Relaxed structures: amorphous In63Zn21Sn16 oxide

A learned potential made each cell by melting and quenching, and DFT then relaxed it at 0 K.

A cell of the glass, with its volume free (In26O61Sn7Zn8), relaxed in r2SCAN+rVV10:
102
Lattice="10.952 0 0 0 10.952 0 0 0 10.952" pbc="T T T"
O 0.655 8.989 0.117
Zn 3.95 6.249 0.214
In 7.933 6.813 0.23
O 6.129 7.984 0.546
Sn 7.013 1.097 0.695
O 8.957 8.524 0.778
Zn 3.832 0.258 0.926
O 1.724 1.691 0.905
Zn 2.484 8.816 0.903
In 10.655 2.019 0.958
O 10.608 4.084 0.953
O 8.667 1.972 1.217
In 3.152 3.219 1.218
In 1.054 5.606 1.271
O 4.508 4.873 1.678
O 2.619 6.973 1.711
In 10.615 8.741 2.012
O 4.061 9.529 1.973
O 4.311 1.689 2.077
O 7.465 5.804 2.07
O 6.618 10.727 2.225
Sn 5.965 8.817 2.372
In 6.183 4.288 2.619
O 1.487 9.674 2.665
O 2.011 4.369 2.814
O 6.775 2.38 2.851
O 10.824 6.838 2.891
O 10.554 1.873 3.108
Zn 8.68 2.502 3.152
In 3.489 5.863 3.373
In 8.99 6.047 3.364
O 4.982 7.428 3.473
O 9.88 10.059 3.516
O 7.554 8.273 3.618
In 5.474 0.942 3.729
In 0.704 0.291 3.82
In 3.11 9.109 3.914
O 9.417 4.124 3.984
In 0.54 3.526 4.151
O 5.31 4.896 4.516
O 1.807 1.918 4.609
O 4.867 9.963 4.591
O 2.471 7.3 4.732
Zn 0.516 7.059 4.809
Sn 8.592 9.523 4.933
In 6.313 6.859 5.031
O 7.211 0.122 5.086
O 8.326 6.222 5.317
O 0.911 5.251 5.363
O 1.897 10.349 5.4
O 4.563 1.728 5.463
O 7.366 2.893 5.596
O 10.223 8.285 5.743
Zn 5.421 3.451 5.897
In 8.782 4.322 6.23
Sn 2.717 1.322 6.272
O 10.561 3.055 6.291
O 7.382 8.568 6.356
O 9.506 10.933 6.376
O 4.836 7.137 6.496
In 5.675 9.977 6.497
Sn 7.936 1.291 6.638
Zn 2.918 6.997 6.611
In 0.397 9.821 6.893
O 2.607 3.243 7.101
Sn 0.893 4.4 7.176
In 8.931 7.299 7.396
O 7.318 5.464 7.515
O 3.889 0.111 7.605
O 1.178 0.765 7.66
O 2.055 8.589 7.661
O 6.63 0.365 7.819
O 10.121 5.513 7.753
O 5.301 3.32 7.864
O 2.147 5.83 8.012
Zn 10.41 1.889 8.075
O 8.544 2.64 8.068
In 5.876 6.832 8.256
O 5.272 8.924 8.433
O 10.354 8.688 8.472
In 3.498 4.258 8.891
Sn 3.407 9.468 8.867
In 5.175 1.446 8.963
O 0.563 3.357 8.967
In 6.94 3.991 9.053
O 7.656 7.701 9.158
In 1.101 7.462 9.333
O 5.098 5.522 9.629
In 1.714 1.384 9.716
O 3.522 2.386 9.871
In 10.139 4.607 9.902
O 10.619 0.901 9.969
In 6.654 9.409 9.969
O 3.114 7.846 10.08
In 9.892 9.852 10.2
O 8.191 4.976 10.333
O 2.745 10.585 10.321
O 6.337 2.54 10.436
O 8.067 10.813 10.353
O 5.418 0.049 10.615
O 10.874 6.411 10.588
O 2.538 4.787 10.788

A cell of the glass, with its volume free (In26O62Sn7Zn9), relaxed in r2SCAN+rVV10:
104
Lattice="10.9918 0 0 0 10.9918 0 0 0 10.9918" pbc="T T T"
O 10.624 7.451 0.085
Zn 1.612 7.559 0.065
O 3.4 0.883 0.161
Zn 6.462 6.002 0.333
O 0.859 0.02 0.504
O 1.107 3.013 0.594
O 6.484 1.636 0.73
In 4.551 8.601 0.726
In 10.51 9.423 0.77
Zn 2.933 2.448 1.144
O 7.365 4.458 1.07
O 2.193 5.843 1.143
O 2.536 8.855 1.12
In 10.681 1.616 1.39
O 4.179 3.908 1.39
Sn 0.553 4.772 1.388
In 7.469 10.643 1.541
O 5.3 6.851 1.653
Zn 5.951 3.123 1.933
O 7.739 8.606 2.133
In 2.653 10.546 2.222
O 9.722 10.961 2.235
O 4.73 10.21 2.296
Zn 9.253 7.395 2.495
O 2.157 1.493 2.64
O 10.27 5.609 2.592
O 9.562 2.839 2.692
Zn 8.443 4.663 2.671
O 10.756 8.559 2.764
In 3.524 5.196 3.002
O 1.538 4.081 3.305
O 7.111 0.675 3.36
In 6.46 7.514 3.411
O 7.019 3.472 3.564
O 8.178 6.347 3.805
O 1.835 9.696 4.045
In 10.783 10.478 4.036
O 2.758 6.825 4.097
Sn 8.408 2.054 4.219
O 4.111 3.49 4.203
Zn 10.856 4.461 4.227
In 5.372 10.789 4.171
In 0.947 7.731 4.253
O 5.269 5.932 4.39
Sn 2.445 2.359 4.464
O 5.204 8.614 4.642
O 0.835 1.173 4.893
O 9.318 0.522 5.15
O 3.769 0.854 5.082
In 5.963 4.155 5.218
O 9.687 3.427 5.271
O 0.004 6.113 5.327
Sn 4.062 7.026 5.635
O 10.546 8.875 5.594
O 7.65 8.411 5.655
Zn 2.71 10.339 5.704
In 9.037 6.902 5.815
O 7.446 2.537 6.071
O 6.318 10.936 6.065
O 1.84 3.072 6.388
In 8.461 10.144 6.384
O 7.721 5.345 6.489
O 3.256 5.43 6.574
O 3.722 8.865 6.583
In 5.918 8.985 6.838
In 0.448 1.259 6.925
In 1.245 5.393 6.963
Sn 8.9 3.747 7.092
O 5.408 3.788 7.196
O 1.552 10.437 7.218
In 5.986 1.62 7.272
O 5.279 7.077 7.442
O 1.563 7.417 7.421
Sn 0.219 8.904 7.632
In 3.423 3.372 7.759
O 9.989 10.535 7.798
O 9.824 2.171 7.941
O 9.69 7.546 7.88
O 10.549 4.763 7.968
O 7.296 9.801 8.219
In 6.414 5.527 8.274
O 4.286 1.572 8.451
In 3.196 8.208 8.493
O 1.298 1.559 8.915
O 8.102 4.323 8.912
O 7.036 1.495 9.103
In 8.91 0.546 9.242
O 2.214 4.371 9.152
O 3.845 9.964 9.434
In 0.202 3.253 9.516
O 1.17 9.136 9.498
In 9.56 6.281 9.559
Sn 2.108 10.967 9.812
O 7.505 6.887 9.871
Zn 7.484 8.813 9.873
O 5.485 4.793 9.982
In 5.258 0.597 10.183
O 3.526 7.181 10.222
In 7.645 3.071 10.534
O 9.54 2.041 10.627
In 3.563 5.114 10.612
O 10.379 4.778 10.738
O 8.782 10.087 10.758
O 6.124 9.781 10.971

A cell of the glass, with its volume free (In26O61Sn7Zn8), relaxed in r2SCAN+rVV10:
102
Lattice="10.9706 0 0 0 10.9706 0 0 0 10.9706" pbc="T T T"
In 8.843 4.382 0.266
O 1.13 9.003 0.32
O 1.401 2.093 0.371
In 0.382 6.896 0.352
In 5.493 7.918 0.465
O 10.923 4.782 0.657
O 9.355 2.333 0.831
O 6.753 3.656 0.784
O 9.374 7.496 0.828
In 0.603 0.22 0.864
Zn 6.532 1.777 1.052
Zn 8.175 9.835 1.106
O 5.364 5.885 1.363
O 2.482 4.151 1.671
In 4.576 10.452 1.825
O 4.833 1.553 1.941
In 2.877 2.108 1.859
O 3.819 8.043 1.851
O 2.424 10.863 1.938
O 7.582 0.535 2.142
Zn 2.002 8.681 2.077
O 8.52 5.225 2.167
O 6.257 9.106 2.155
O 1.416 6.688 2.307
In 3.486 5.869 2.386
O 10.695 0.334 2.729
In 0.523 4.689 2.693
In 6.625 4.631 2.756
Sn 8.817 7.121 2.772
In 9.161 1.834 2.902
O 8.911 9.137 2.925
O 10.616 3.165 3.736
O 4.832 4.339 3.742
Zn 7.232 10.356 3.708
In 5.183 8.165 3.762
O 7.078 6.848 3.878
O 1.05 8.967 3.852
O 4.211 10.058 3.86
O 2.659 1.903 3.958
O 10.23 6.204 3.967
O 7.785 3.223 4.051
In 2.319 10.767 4.231
O 2.006 4.905 4.309
Sn 10.237 10.041 4.267
Zn 4.545 2.477 4.386
O 3.618 6.931 4.351
In 1.335 6.946 4.563
O 8.731 0.455 4.675
O 5.682 1.149 5.129
In 9.359 4.436 5.076
O 6.328 9.337 5.182
O 0.573 0.215 5.397
In 1.614 3.078 5.385
O 9.281 8.742 5.525
In 4.132 5.276 5.582
In 7.53 1.734 5.838
In 7.366 7.671 6.026
O 3.751 3.276 6.116
O 0.086 4.138 6.275
O 3.064 10.403 6.252
Sn 5.125 10.626 6.4
O 8.604 5.932 6.546
O 5.629 6.602 6.475
O 0.963 6.947 6.555
O 8.584 3.197 6.726
In 10.076 7.489 7.098
Zn 8.88 10.211 7.238
O 7.174 0.139 7.267
O 1.594 1.969 7.304
Sn 1.407 10.954 7.294
O 3.425 5.647 7.539
O 10.83 9.598 7.48
O 5.373 9.113 7.784
In 10.635 2.906 7.866
Sn 4.486 7.319 8.008
O 8.32 8.334 7.97
O 4.682 0.793 8.093
In 4.092 2.792 8.123
In 7.759 4.612 8.058
O 9.871 0.938 8.343
In 1.622 6.233 8.424
O 5.879 3.913 8.479
O 2.747 8.128 8.583
O 0.904 4.248 8.905
O 10.706 7.293 9.245
O 9.076 3.353 9.349
In 6.066 10.486 9.269
O 1.547 10.744 9.309
In 10.85 9.395 9.536
O 5.25 6.753 9.731
Zn 8.237 7.539 9.82
O 7.807 5.674 9.885
Sn 8.942 1.427 10.047
Zn 2.846 9.442 9.976
O 3.674 3.508 10.073
O 7.03 1.041 10.258
In 5.481 4.737 10.406
O 2.151 6.042 10.518
O 7.184 9.015 10.543
Sn 1.765 4.028 10.67
O 4.552 9.861 10.739
O 9.733 10.62 10.847

A cell of the glass, with its volume free (In26O60Sn6Zn9), relaxed in r2SCAN+rVV10:
101
Lattice="10.9432 0 0 0 10.9432 0 0 0 10.9432" pbc="T T T"
O 7.084 6.183 0.003
In 8.65 2.913 0.423
O 0.681 9.6 0.444
In 2.742 6.463 0.501
O 8.535 9.304 0.598
In 5.608 4.631 0.669
O 4.062 3.034 0.763
O 1.736 4.574 0.751
O 6.611 0.063 1.179
O 9.799 4.384 1.279
O 3.702 10.826 1.346
O 6.777 3.064 1.398
O 9.477 1.407 1.526
In 5.132 1.485 1.519
O 5.744 7.948 1.537
In 0.507 0.913 1.632
Sn 7.811 7.684 1.565
O 9.805 7.206 1.835
O 4.249 5.579 1.948
Zn 5.002 9.588 2.057
Zn 2.872 3.917 2.202
O 1.964 7.197 2.264
In 0.43 8.534 2.307
In 8.466 10.819 2.467
O 7.44 6.121 2.734
O 1.822 1.991 2.903
O 10.598 10.356 2.926
In 9.408 5.409 3.013
Zn 7.128 3.073 3.314
O 7.754 9.015 3.327
In 5.432 6.478 3.4
Zn 3.085 0.732 3.708
O 4.755 1.852 3.658
O 7.563 1.17 3.895
O 4.499 10.114 3.902
O 2.68 4.441 4.049
O 5.827 4.406 3.997
O 0.141 5.197 4.194
In 1.906 6.417 4.248
O 8.563 3.968 4.414
O 1.252 8.539 4.438
In 0.96 3.155 4.605
O 10.495 1.693 4.726
O 3.869 7.129 4.73
Zn 0.207 10.847 4.746
In 5.918 0.517 5.019
In 4.292 3.476 5.044
O 9.387 7.25 5.231
In 3.167 9.157 5.202
Zn 8.748 2.09 5.335
O 6.549 6.961 5.325
Sn 7.905 8.56 5.291
O 2.069 0.039 5.45
In 7.071 4.766 5.712
O 9.652 9.858 5.823
O 2.606 2.732 5.997
Zn 0.052 8.377 6.052
O 6.785 2.458 6.231
In 10.242 5.61 6.184
O 6.657 9.815 6.203
O 4.488 0.591 6.505
O 1.06 6.736 6.486
O 0.321 3.89 6.587
O 5.152 4.638 6.598
In 4.836 6.746 6.695
O 3.803 8.55 7.146
O 8.489 5.044 7.195
Sn 2.701 1.174 7.291
O 9.018 1.692 7.346
Zn 2.068 4.331 7.479
In 10.164 10.761 7.664
O 3.198 5.854 7.824
O 0.75 1.206 7.894
In 5.119 10.086 7.94
O 0.5 9 8.099
Sn 7.22 2.206 8.217
In 10.467 2.912 8.247
O 6.275 6.71 8.317
In 2.089 7.562 8.348
O 3.342 2.854 8.507
Zn 4.629 4.423 8.535
O 3.223 10.787 8.722
O 6.152 0.709 8.894
O 8.953 9.863 9.032
O 6.517 3.879 9.147
Sn 7.832 5.595 9.053
O 0.939 4.071 9.207
O 9.428 6.709 9.535
O 9.172 4.021 9.595
O 6.084 9.256 9.636
O 8.299 1.493 9.913
In 10.338 8.543 9.991
O 4.352 5.539 10.211
O 1.03 6.968 10.164
In 5.385 7.429 10.16
O 3.37 8.219 10.217
Sn 7.461 10.586 10.222
In 2.388 3.016 10.364
In 10.789 5.286 10.608
In 2.556 10.259 10.591
O 1.504 1.226 10.824
